Relaxed structures from a DFT study of interstitial H in amorphous In-Ga-Zn oxide (In:Ga:Zn = 2:2:1)

They can include metastable forms and reference structures, such as a clean host or a free molecule. Learned potentials proposed many of the starting structures, and made any amorphous part.

A periodic cell (Ga28HIn28O98Zn14, charge +1), relaxed in HSE06:
169
Lattice="12.9176 0 0 0 12.9176 0 0 0 12.9176" pbc="T T T"
O 7.688 8.057 0.133
O 1.684 11.502 0.215
Ga 8.463 11.68 0.188
In 1.258 0.641 0.42
O 4.412 0.603 0.372
Ga 9.254 3.576 0.448
Ga 1.429 6.772 0.369
O 3.997 3.757 0.571
In 4.44 5.809 0.598
O 7.671 0.301 0.749
In 9.134 6.623 0.712
O 0.983 2.645 0.777
O 1.917 8.493 0.822
O 12.05 12.851 0.831
Ga 11.585 11.065 0.964
In 12.277 3.988 1.065
O 12.603 6.317 1.11
O 9.766 10.761 1.087
H 4.886 0.647 1.227
O 10.851 2.331 1.189
Ga 3.722 9.148 1.257
O 10.251 4.877 1.441
O 4.89 7.72 1.523
O 4.636 10.925 1.488
O 7.923 3.043 1.632
O 2.42 5.763 1.679
Ga 6.666 8.055 1.683
In 2.431 3.622 1.91
Zn 2.83 11.6 2
O 10.19 7.762 2.248
O 7.563 6.496 2.261
O 1.939 0.264 2.42
Zn 9.21 9.431 2.414
Zn 1.032 9.117 2.467
O 12.39 10.315 2.466
In 7.557 1.236 2.609
O 7.241 9.546 2.57
O 5.045 5.13 2.742
Ga 11.736 6.901 2.728
O 5.651 0.4 2.841
O 0.47 4.288 2.837
In 6.921 4.378 2.795
O 2.813 9.816 2.853
In 11.29 1.295 3.049
In 5.967 11.207 3.07
O 9.374 0.515 3.325
Zn 10.035 4.539 3.345
O 3.151 2.587 3.65
O 0.296 7.689 3.654
In 1.63 6.039 3.841
Ga 1.885 1.246 3.929
Zn 4.991 1.727 4.045
O 9.849 10.471 3.981
O 10.871 3.027 4.111
O 11.457 5.694 4.134
Zn 8.101 6.832 4.14
O 3.317 7.249 4.094
Ga 11.751 10.714 4.133
O 6.814 2.618 4.179
Ga 4.796 6.202 4.214
O 0.16 1.843 4.275
O 8.35 4.842 4.259
Ga 12.587 3.769 4.527
O 7.37 11.811 4.519
O 11.815 12.523 4.477
O 6.211 7.314 4.635
Ga 9.158 12.142 4.561
In 3.466 9.23 4.82
O 4.928 10.678 4.821
O 1.43 4.379 5.143
O 9.372 7.437 5.354
O 1.577 9.794 5.446
O 1.8 0.373 5.58
Zn 3.205 3.538 5.603
O 11.725 9.685 5.648
O 4.515 5.057 5.685
Ga 12.834 0.467 5.832
In 8.156 3.431 5.783
In 9.494 9.374 5.786
O 4.353 1.718 5.89
Zn 10.605 5.956 5.962
In 0.24 8.172 6.01
In 6.343 11.281 6.241
O 1.637 6.668 6.278
O 9.538 11.828 6.316
O 12.015 4.196 6.405
Ga 6.217 7.918 6.36
O 7.395 9.347 6.63
O 9.433 2.07 6.703
O 4.442 8.437 6.701
O 6.878 0.364 7.012
O 9.29 4.829 7.001
Ga 5.719 1.821 7.145
O 6.472 3.483 7.141
Ga 1.36 10.619 7.083
In 3.071 0.579 7.216
O 12.189 1.476 7.25
O 11.764 7.057 7.214
O 0.015 11.877 7.206
Ga 10.975 2.95 7.299
In 0.917 4.859 7.294
Ga 5.479 5.054 7.269
O 6.812 6.389 7.262
Zn 11.124 11.151 7.372
O 2.529 3.424 7.476
In 3.12 7.164 7.734
O 2.869 11.44 7.666
In 8.945 0.341 7.816
O 10.034 9.569 7.828
O 1.193 8.972 7.959
Ga 8.314 5.761 8.249
O 5.664 10.961 8.157
Ga 10.69 7.923 8.389
O 4.689 1.104 8.501
O 4.562 5.873 8.605
In 8.016 9.405 8.729
O 9.013 7.354 8.792
O 1.857 1.018 8.936
In 3.968 10.22 8.926
O 10.701 12.421 8.879
O 1.688 6.205 8.952
O 8.08 11.498 8.958
In 12.598 0.351 9.067
O 10.666 3.289 9.101
Ga 2.181 2.884 9.204
In 6.276 12.704 9.185
O 0.522 3.743 9.256
O 8 1.315 9.498
O 3.794 8.296 9.631
O 7.778 4.688 9.672
In 0.686 7.849 9.711
Zn 8.866 3.047 9.751
O 11.652 8.398 9.885
Zn 5.418 6.99 10.048
O 6.668 8.593 10.107
Zn 9.555 11.599 10.212
Ga 12.04 3.31 10.348
O 0.751 11.916 10.388
Ga 2.4 12.791 10.393
O 3.748 11.57 10.503
O 3.128 3.635 10.552
Zn 2.303 5.371 10.684
O 12.184 1.51 10.82
O 9.209 9.702 10.874
O 1.594 9.216 10.962
O 5.982 0.081 11.15
Ga 6.94 4.673 11.378
Ga 3.188 8.44 11.43
Ga 10.791 8.946 11.446
O 0.696 6.484 11.503
O 6.233 2.962 11.622
Ga 7.505 9.154 11.643
O 2.459 1.154 11.659
In 7.519 1.294 11.741
O 5.678 5.947 11.689
O 9.275 2.481 11.834
Ga 0.829 10.656 11.759
O 9.48 12.578 11.824
O 11.728 4.2 11.917
In 4.207 2.377 11.969
Zn 11.81 6.115 12.023
O 3.107 6.687 12.049
O 10.434 7.356 12.182
O 11.995 10.148 12.287
In 10.871 1.108 12.373
O 4.265 9.503 12.376
O 7.031 10.74 12.425
In 4.987 11.606 12.363
O 8.313 4.989 12.564

A periodic cell (Ga28HIn28O98Zn14, charge +1), relaxed in r2SCAN:
169
Lattice="12.9176 0 0 0 12.9176 0 0 0 12.9176" pbc="T T T"
O 4.923 0.801 0.104
O 7.528 7.89 0.1
Ga 8.544 11.596 0.197
O 0.838 11.409 0.274
Ga 9.144 3.482 0.425
Ga 1.4 6.829 0.439
In 1.126 0.537 0.571
O 3.877 3.787 0.636
In 9.026 6.539 0.626
In 4.382 5.864 0.691
O 1.946 8.543 0.93
Ga 11.801 11.075 0.895
O 7.7 0.073 1.04
O 0.875 2.58 0.969
O 11.89 0.071 1.131
O 10.67 2.399 1.087
In 12.182 4 1.064
O 12.533 6.356 1.094
O 9.922 10.737 1.079
Ga 3.722 9.345 1.278
O 10.125 4.853 1.435
O 7.659 2.888 1.497
O 4.656 11.112 1.474
O 4.834 7.844 1.584
Zn 4.152 0.224 1.753
O 2.352 5.793 1.77
Ga 6.643 8.004 1.756
In 2.352 3.649 2.033
O 7.56 6.43 2.274
O 10.063 7.729 2.274
Zn 9.239 9.501 2.347
O 2.316 0.215 2.354
Zn 1.05 9.133 2.54
O 12.396 10.23 2.474
O 7.304 9.472 2.601
Ga 11.715 6.951 2.693
In 7.512 1.161 2.807
In 6.896 4.379 2.79
O 5.015 5.199 2.767
In 11.358 1.165 2.927
O 0.326 4.41 2.908
H 2.798 10.892 2.948
O 2.842 9.921 2.956
O 5.531 0.396 3.1
In 6.035 11.101 3.051
Zn 10.093 4.348 3.31
O 9.407 0.645 3.442
O 3.216 2.575 3.712
Zn 8.937 6.734 3.696
O 0.24 7.68 3.679
Ga 2.059 1.127 3.932
In 1.601 6.057 3.949
O 9.88 10.482 3.931
O 11.044 2.926 4.002
O 10.989 5.946 4.084
O 3.236 7.329 4.116
Ga 11.777 10.685 4.117
O 0.312 1.71 4.179
O 6.807 2.656 4.199
O 8.412 4.787 4.205
Ga 4.754 6.306 4.23
Zn 5.051 1.768 4.368
O 7.434 11.813 4.41
Ga 12.743 3.533 4.538
Ga 9.225 12.149 4.523
O 11.86 12.486 4.473
O 5.963 7.598 4.607
O 4.912 10.717 4.795
In 3.526 9.211 5.027
O 1.471 4.294 5.161
O 8.946 7.541 5.418
O 1.54 9.847 5.446
O 1.904 0.323 5.612
O 11.671 9.643 5.621
Zn 3.241 3.542 5.724
O 4.443 5.166 5.713
Ga 12.902 0.42 5.817
In 8.157 3.429 5.78
In 9.517 9.499 5.807
Ga 7.144 7.662 5.941
Zn 10.651 5.801 6.006
In 0.209 8.21 6.045
O 4.407 1.886 6.156
In 6.346 11.282 6.188
O 11.976 4.154 6.314
O 1.56 6.642 6.268
O 9.575 11.771 6.279
O 9.495 2.018 6.523
O 7.457 9.405 6.608
O 6.836 0.357 6.708
O 9.351 4.763 7.04
O 3.962 8.76 7.032
O 6.503 3.547 7.116
Ga 1.353 10.648 7.112
O 12.277 1.532 7.197
Ga 5.513 5.1 7.223
O 6.931 6.302 7.16
O 11.689 6.999 7.161
O 12.908 11.909 7.191
In 3.173 0.583 7.297
Ga 10.938 2.906 7.298
In 0.815 4.887 7.302
Ga 5.958 1.83 7.475
Zn 11.13 11.166 7.468
O 2.494 3.586 7.568
In 8.853 0.339 7.653
In 3.138 7.042 7.744
O 2.814 11.485 7.801
O 10.06 9.575 7.879
O 0.848 9.071 7.971
O 5.737 10.944 8.153
Ga 8.324 5.668 8.292
Ga 10.64 7.882 8.364
O 4.637 5.859 8.622
O 4.746 1.062 8.667
O 8.945 7.331 8.742
In 7.939 9.431 8.724
In 4.027 10.078 8.788
O 7.572 1.515 8.904
O 8.121 11.551 8.871
O 10.658 12.535 8.852
In 12.598 0.41 9.045
O 1.893 1.075 9.004
O 1.646 6.198 8.975
O 10.49 3.099 9.116
Ga 2.027 2.95 9.209
O 0.32 3.726 9.186
In 6.266 12.629 9.305
O 7.728 4.638 9.692
In 0.655 7.875 9.702
O 3.73 8.23 9.743
Zn 8.63 2.848 9.836
O 11.566 8.198 9.911
Zn 5.356 7.022 10.09
O 6.563 8.629 10.114
Zn 9.5 11.661 10.183
O 0.801 11.896 10.228
Ga 11.882 3.28 10.339
O 3.95 11.637 10.423
Ga 2.471 12.741 10.381
O 2.848 3.652 10.663
Zn 2.206 5.445 10.778
O 9.07 9.655 10.788
O 12.157 1.503 10.877
O 1.543 9.232 10.981
Ga 6.813 4.666 11.343
O 6.649 12.675 11.263
Ga 10.642 8.899 11.374
O 6.009 2.996 11.506
O 0.656 6.523 11.547
Ga 3.14 8.479 11.491
Ga 0.591 10.653 11.562
O 5.573 5.948 11.715
Ga 7.448 9.074 11.665
O 8.952 2.289 11.826
O 2.439 0.913 11.863
O 11.624 4.218 11.898
O 9.672 12.373 11.881
In 3.982 2.459 11.984
Zn 11.763 6.144 11.972
O 11.806 10.122 12.102
O 3.041 6.728 12.152
O 10.333 7.319 12.173
In 5.177 11.562 12.288
In 10.744 1.101 12.361
O 4.195 9.608 12.396
In 6.996 1.423 12.453
O 8.2 4.88 12.539
O 7.082 10.542 12.685

A periodic cell (Ga28HIn28O98Zn14, charge +1), relaxed in HSE06:
169
Lattice="12.9176 0 0 0 12.9176 0 0 0 12.9176" pbc="T T T"
O 4.914 0.798 0.098
O 7.559 7.912 0.109
Ga 8.548 11.62 0.192
O 0.808 11.434 0.264
Ga 9.133 3.487 0.417
Ga 1.406 6.831 0.452
In 1.131 0.54 0.594
O 3.842 3.803 0.634
In 9.035 6.538 0.621
In 4.379 5.864 0.695
O 1.955 8.542 0.94
Ga 11.795 11.092 0.898
O 7.729 0.133 0.994
O 0.874 2.575 0.976
O 11.884 0.088 1.143
O 10.654 2.397 1.068
In 12.174 3.974 1.06
O 12.547 6.347 1.098
O 9.916 10.771 1.09
Ga 3.733 9.339 1.291
O 10.133 4.85 1.422
O 7.668 2.936 1.516
O 4.681 11.101 1.489
O 4.85 7.84 1.572
Zn 4.181 0.206 1.763
O 2.354 5.794 1.791
Ga 6.656 8 1.752
In 2.332 3.654 2.034
O 7.582 6.434 2.268
O 10.077 7.732 2.268
Zn 9.244 9.506 2.341
O 2.333 0.217 2.356
Zn 1.042 9.146 2.537
O 12.393 10.25 2.479
O 7.3 9.477 2.583
Ga 11.719 6.938 2.685
In 7.515 1.201 2.762
In 6.91 4.403 2.809
O 5.042 5.218 2.759
In 11.329 1.144 2.935
O 0.319 4.401 2.89
O 2.846 9.916 2.962
H 2.809 10.883 2.952
O 5.574 0.384 3.103
In 6.024 11.075 3.088
Zn 10.092 4.339 3.298
O 9.371 0.623 3.444
O 3.207 2.574 3.698
Zn 8.96 6.737 3.694
O 0.242 7.67 3.67
Ga 2.056 1.126 3.931
In 1.605 6.071 3.941
O 9.874 10.478 3.94
O 11.055 2.913 3.971
O 10.983 5.939 4.073
O 3.245 7.323 4.148
Ga 11.762 10.693 4.12
O 0.315 1.709 4.19
O 6.816 2.661 4.192
O 8.422 4.78 4.215
Ga 4.763 6.303 4.235
Zn 5.058 1.778 4.349
Ga 12.749 3.529 4.519
O 7.419 11.722 4.462
Ga 9.184 12.13 4.524
O 11.864 12.492 4.469
O 5.984 7.573 4.625
O 4.905 10.685 4.821
O 1.47 4.321 5.134
In 3.501 9.206 5.05
O 8.95 7.559 5.408
O 1.53 9.834 5.459
O 1.904 0.331 5.615
O 11.668 9.636 5.609
Zn 3.237 3.548 5.716
O 4.472 5.141 5.697
Ga 12.905 0.424 5.816
In 8.154 3.432 5.786
In 9.517 9.502 5.814
Zn 10.661 5.786 6.001
Ga 7.163 7.648 5.953
O 4.394 1.864 6.139
In 0.204 8.211 6.061
In 6.332 11.239 6.22
O 11.991 4.14 6.304
O 1.554 6.649 6.292
O 9.58 11.773 6.273
O 9.486 2.023 6.525
O 7.464 9.382 6.642
O 6.829 0.32 6.729
O 9.355 4.755 7.037
O 6.494 3.528 7.107
O 11.685 6.999 7.147
O 3.909 8.777 7.056
Ga 1.34 10.643 7.118
O 12.268 1.522 7.202
Ga 5.521 5.098 7.216
O 6.952 6.279 7.157
O 12.907 11.911 7.184
In 3.167 0.568 7.299
Ga 10.938 2.904 7.291
In 0.819 4.89 7.291
Ga 5.936 1.811 7.433
Zn 11.13 11.167 7.46
In 8.856 0.329 7.641
O 2.481 3.597 7.557
In 3.13 7.052 7.764
O 2.799 11.482 7.797
O 10.07 9.562 7.874
O 0.81 9.082 7.983
O 5.712 10.943 8.171
Ga 8.338 5.658 8.296
Ga 10.653 7.875 8.362
O 4.753 1.042 8.639
O 4.645 5.886 8.597
O 8.965 7.316 8.739
In 7.965 9.41 8.738
In 4.003 10.097 8.808
O 10.657 12.533 8.841
O 7.601 1.493 8.899
O 8.124 11.527 8.861
In 12.585 0.41 9.039
O 1.896 1.084 9.003
O 1.645 6.218 8.986
O 10.5 3.122 9.105
Ga 2.028 2.957 9.199
O 0.328 3.738 9.182
In 6.293 12.632 9.266
O 7.723 4.634 9.691
In 0.659 7.884 9.713
Zn 8.639 2.848 9.819
O 3.734 8.254 9.769
O 11.572 8.175 9.912
Zn 5.356 7.033 10.101
O 6.598 8.619 10.123
Zn 9.508 11.653 10.173
O 0.781 11.917 10.233
Ga 11.889 3.286 10.328
O 3.894 11.626 10.446
Ga 2.448 12.761 10.397
O 2.854 3.649 10.654
Zn 2.208 5.448 10.785
O 9.09 9.648 10.789
O 12.124 1.506 10.856
O 1.528 9.242 10.992
O 6.592 12.678 11.228
Ga 6.816 4.667 11.347
Ga 10.655 8.885 11.375
O 5.994 3.006 11.528
Ga 3.125 8.492 11.511
O 0.672 6.537 11.56
Ga 0.572 10.666 11.558
O 5.579 5.947 11.724
Ga 7.467 9.087 11.67
O 8.936 2.294 11.821
O 2.424 0.929 11.877
O 11.659 4.212 11.895
O 9.67 12.387 11.868
In 3.969 2.468 12.001
Zn 11.783 6.136 11.991
O 11.797 10.126 12.104
O 3.048 6.738 12.167
O 10.353 7.316 12.187
In 5.161 11.562 12.279
In 10.731 1.111 12.351
In 6.983 1.411 12.395
O 4.176 9.626 12.412
O 8.215 4.892 12.524
O 7.092 10.573 12.655

A periodic cell (Ga28HIn28O98Zn14, charge +1), relaxed in r2SCAN:
169
Lattice="12.9176 0 0 0 12.9176 0 0 0 12.9176" pbc="T T T"
O 7.644 7.923 0.071
O 5.052 0.859 0.206
Ga 8.531 11.559 0.175
O 1.614 11.509 0.274
In 1.169 0.655 0.423
Ga 9.238 3.502 0.441
Ga 1.419 6.798 0.362
O 3.971 3.796 0.598
In 4.438 5.849 0.61
O 0.954 2.676 0.729
In 9.141 6.583 0.707
O 1.922 8.534 0.783
O 7.78 0.083 0.985
In 12.24 4.017 1.045
Ga 11.599 11.051 0.985
O 12.001 12.89 1.003
O 10.793 2.358 1.096
O 12.584 6.331 1.091
O 9.818 10.607 1.088
H 5.051 0.831 1.196
Ga 3.738 9.19 1.207
O 4.599 11.03 1.396
O 7.765 2.866 1.488
O 10.203 4.848 1.45
O 4.886 7.755 1.531
O 2.42 5.816 1.682
Ga 6.679 8.037 1.654
In 2.398 3.647 1.93
Zn 2.785 11.607 2.011
O 7.555 6.465 2.252
O 10.171 7.703 2.288
O 2.035 0.351 2.381
Zn 9.211 9.373 2.446
Zn 1.078 9.112 2.455
O 12.456 10.305 2.465
O 7.251 9.515 2.566
In 6.935 4.324 2.728
O 5.057 5.127 2.729
Ga 11.761 6.912 2.738
O 5.579 0.448 2.837
In 7.587 1.136 2.799
O 0.489 4.303 2.811
O 2.86 9.836 2.827
In 11.41 1.235 2.949
In 5.999 11.239 2.956
O 9.496 0.554 3.356
Zn 10.077 4.557 3.365
O 0.323 7.715 3.647
O 3.178 2.632 3.675
In 1.671 6.066 3.865
O 9.922 10.435 3.949
Ga 1.961 1.246 3.957
O 10.973 3.014 3.952
Zn 4.985 1.752 4.083
O 11.503 5.701 4.144
Zn 8.148 6.815 4.109
O 3.37 7.28 4.076
Ga 11.829 10.686 4.137
O 6.827 2.622 4.188
O 8.368 4.816 4.208
Ga 4.84 6.211 4.199
O 0.227 1.821 4.284
O 7.448 11.909 4.353
Ga 12.629 3.745 4.502
Ga 9.267 12.115 4.507
O 11.888 12.491 4.486
O 6.26 7.314 4.626
O 5.003 10.7 4.745
In 3.529 9.258 4.805
O 1.438 4.38 5.139
O 9.397 7.399 5.365
O 1.626 9.831 5.428
O 1.872 0.347 5.597
Zn 3.22 3.562 5.623
O 4.515 5.093 5.686
O 11.762 9.672 5.661
Ga 12.888 0.46 5.84
In 8.188 3.433 5.775
In 9.53 9.357 5.773
O 4.378 1.787 5.935
Zn 10.645 5.935 5.972
In 0.274 8.185 6.004
In 6.422 11.341 6.145
O 1.677 6.682 6.226
Ga 6.263 7.94 6.345
O 9.572 11.755 6.27
O 11.998 4.189 6.375
O 9.554 2.051 6.517
O 7.436 9.378 6.584
O 4.489 8.484 6.708
O 6.927 0.401 6.788
O 9.318 4.822 7.001
O 6.512 3.524 7.128
Ga 1.419 10.633 7.084
Ga 5.809 1.835 7.16
O 11.827 7.013 7.25
O 0.054 11.873 7.223
In 3.147 0.59 7.252
O 12.268 1.494 7.262
Ga 10.996 2.932 7.309
In 0.877 4.909 7.275
Ga 5.502 5.075 7.26
O 6.834 6.415 7.277
Zn 11.166 11.131 7.393
O 2.503 3.47 7.473
In 8.997 0.358 7.667
In 3.142 7.183 7.713
O 2.903 11.456 7.729
O 10.087 9.545 7.818
O 1.23 8.967 7.929
O 5.734 11.061 8.09
Ga 8.335 5.741 8.255
Ga 10.719 7.897 8.398
O 4.781 1.124 8.533
O 4.564 5.864 8.605
In 8.061 9.415 8.711
O 9.036 7.34 8.802
O 10.733 12.446 8.85
O 1.685 6.221 8.927
In 4.107 10.232 8.908
O 8.16 11.507 8.859
O 1.911 1.038 8.989
In 12.636 0.349 9.085
O 7.926 1.388 9.123
O 10.59 3.183 9.115
Ga 2.103 2.923 9.168
O 0.435 3.759 9.222
In 6.405 12.77 9.198
O 3.819 8.303 9.597
O 7.8 4.681 9.678
In 0.689 7.881 9.69
Zn 8.76 2.931 9.831
O 11.656 8.433 9.898
Zn 5.43 6.997 10.009
O 6.641 8.618 10.059
Zn 9.522 11.676 10.178
Ga 11.975 3.301 10.342
O 0.818 11.941 10.429
Ga 2.479 12.791 10.422
O 3.905 11.643 10.489
O 2.997 3.671 10.556
Zn 2.244 5.418 10.678
O 9.177 9.685 10.835
O 12.214 1.511 10.874
O 1.636 9.247 10.929
O 6.479 12.755 11.202
Ga 6.933 4.709 11.347
Ga 3.218 8.436 11.393
O 6.132 3.025 11.507
O 0.67 6.506 11.488
Ga 10.775 8.99 11.453
Ga 7.514 9.078 11.618
O 5.661 5.976 11.667
O 2.592 1.052 11.801
Ga 0.848 10.645 11.776
O 9.064 2.322 11.851
In 4.115 2.521 11.929
O 11.627 4.226 11.889
O 9.724 12.329 11.905
Zn 11.781 6.139 11.976
O 3.089 6.694 12.037
O 10.418 7.383 12.18
In 10.797 1.083 12.347
O 4.313 9.492 12.332
O 12.023 10.149 12.298
In 5.144 11.579 12.307
In 7.136 1.416 12.373
O 8.285 4.924 12.58
O 7.067 10.567 12.585

A periodic cell (Ga28HIn28O98Zn14, charge +1), relaxed in HSE06:
169
Lattice="12.9176 0 0 0 12.9176 0 0 0 12.9176" pbc="T T T"
O 7.668 7.947 0.084
O 5.065 0.853 0.19
Ga 8.55 11.589 0.169
O 1.596 11.519 0.275
Ga 9.229 3.508 0.433
Ga 1.421 6.799 0.368
In 1.173 0.654 0.461
O 3.946 3.806 0.598
In 4.431 5.847 0.612
In 9.146 6.584 0.701
O 0.946 2.665 0.753
O 1.932 8.525 0.793
O 7.828 0.155 0.925
In 12.232 4 1.046
Ga 11.606 11.062 0.986
O 12 12.899 1.006
O 10.784 2.351 1.091
O 12.592 6.322 1.096
O 9.82 10.654 1.109
H 5.081 0.823 1.173
Ga 3.745 9.181 1.216
O 10.209 4.845 1.434
O 4.615 11.024 1.407
O 7.778 2.918 1.509
O 4.897 7.748 1.512
O 2.416 5.809 1.685
Ga 6.687 8.03 1.654
In 2.382 3.649 1.932
Zn 2.793 11.595 2.005
O 7.566 6.463 2.245
O 10.178 7.708 2.27
O 2.044 0.335 2.398
Zn 9.214 9.383 2.435
Zn 1.075 9.115 2.459
O 12.451 10.313 2.47
O 7.243 9.513 2.559
In 7.596 1.175 2.744
In 6.938 4.341 2.747
O 5.071 5.136 2.73
Ga 11.755 6.905 2.731
O 5.631 0.428 2.841
O 0.479 4.3 2.8
O 2.867 9.824 2.831
In 11.379 1.225 2.96
In 5.989 11.218 2.993
Zn 10.076 4.544 3.348
O 9.46 0.543 3.371
O 0.319 7.702 3.641
O 3.171 2.626 3.662
In 1.662 6.073 3.844
O 10.979 3.005 3.939
Ga 1.954 1.246 3.961
O 9.912 10.431 3.963
Zn 4.995 1.748 4.066
O 11.488 5.695 4.131
Zn 8.139 6.807 4.114
O 3.363 7.263 4.082
Ga 11.812 10.697 4.137
O 6.834 2.622 4.179
O 8.374 4.808 4.214
Ga 4.835 6.202 4.209
O 0.225 1.823 4.285
O 7.427 11.824 4.409
Ga 12.63 3.745 4.491
Ga 9.225 12.1 4.513
O 11.893 12.501 4.475
O 6.258 7.296 4.633
In 3.523 9.235 4.811
O 4.982 10.681 4.766
O 1.438 4.41 5.116
O 9.395 7.419 5.349
O 1.641 9.811 5.45
O 1.867 0.365 5.608
Zn 3.213 3.566 5.616
O 11.768 9.672 5.65
O 4.529 5.079 5.689
Ga 12.885 0.467 5.837
In 8.184 3.436 5.778
In 9.534 9.357 5.781
O 4.364 1.765 5.919
Zn 10.635 5.946 5.957
In 0.278 8.19 6.025
In 6.398 11.299 6.177
O 1.677 6.693 6.26
O 9.588 11.769 6.267
O 12.016 4.179 6.368
Ga 6.264 7.92 6.35
O 9.539 2.064 6.536
O 7.433 9.356 6.609
O 4.486 8.438 6.686
O 6.917 0.37 6.816
O 9.312 4.826 6.99
Ga 5.794 1.815 7.129
O 6.502 3.5 7.115
Ga 1.409 10.636 7.087
O 11.816 7.017 7.228
O 0.055 11.882 7.212
In 3.142 0.575 7.257
O 12.257 1.488 7.263
Ga 11 2.937 7.302
In 0.88 4.921 7.264
Ga 5.509 5.064 7.263
O 6.84 6.397 7.276
Zn 11.169 11.129 7.384
O 2.492 3.498 7.467
In 9.004 0.35 7.66
In 3.159 7.17 7.726
O 2.891 11.454 7.737
O 10.092 9.534 7.813
O 1.164 8.994 7.943
O 5.706 11.047 8.11
Ga 8.341 5.737 8.255
Ga 10.727 7.891 8.394
O 4.782 1.103 8.508
O 4.581 5.872 8.604
In 8.073 9.395 8.718
O 9.047 7.332 8.793
O 8.158 11.479 8.847
O 10.736 12.442 8.837
O 1.691 6.244 8.937
O 1.915 1.053 8.992
In 4.076 10.271 8.957
In 12.625 0.352 9.078
O 10.6 3.217 9.101
O 7.97 1.346 9.151
Ga 2.101 2.938 9.157
O 0.441 3.775 9.219
In 6.423 12.762 9.164
O 3.816 8.331 9.606
O 7.794 4.674 9.671
In 0.699 7.893 9.7
Zn 8.774 2.932 9.81
O 11.661 8.398 9.901
Zn 5.437 7.006 10.027
O 6.674 8.61 10.076
Zn 9.526 11.671 10.163
Ga 11.979 3.31 10.33
O 0.806 11.966 10.432
Ga 2.458 12.825 10.448
O 3.856 11.65 10.53
O 2.998 3.667 10.552
Zn 2.251 5.425 10.68
O 12.18 1.517 10.848
O 9.198 9.683 10.838
O 1.63 9.258 10.94
O 6.43 12.749 11.162
Ga 6.939 4.707 11.347
Ga 3.209 8.446 11.407
O 6.122 3.029 11.517
O 0.685 6.521 11.499
Ga 10.788 8.978 11.451
Ga 7.538 9.095 11.628
O 5.668 5.968 11.68
O 2.581 1.072 11.83
O 9.061 2.331 11.846
Ga 0.838 10.664 11.769
In 4.107 2.532 11.941
O 11.661 4.221 11.888
O 9.737 12.341 11.886
Zn 11.799 6.135 11.991
O 3.1 6.703 12.041
O 10.433 7.382 12.191
In 10.793 1.093 12.342
In 7.141 1.398 12.287
O 4.302 9.504 12.342
O 12.019 10.156 12.297
In 5.145 11.575 12.314
O 8.305 4.935 12.557
O 7.09 10.6 12.568
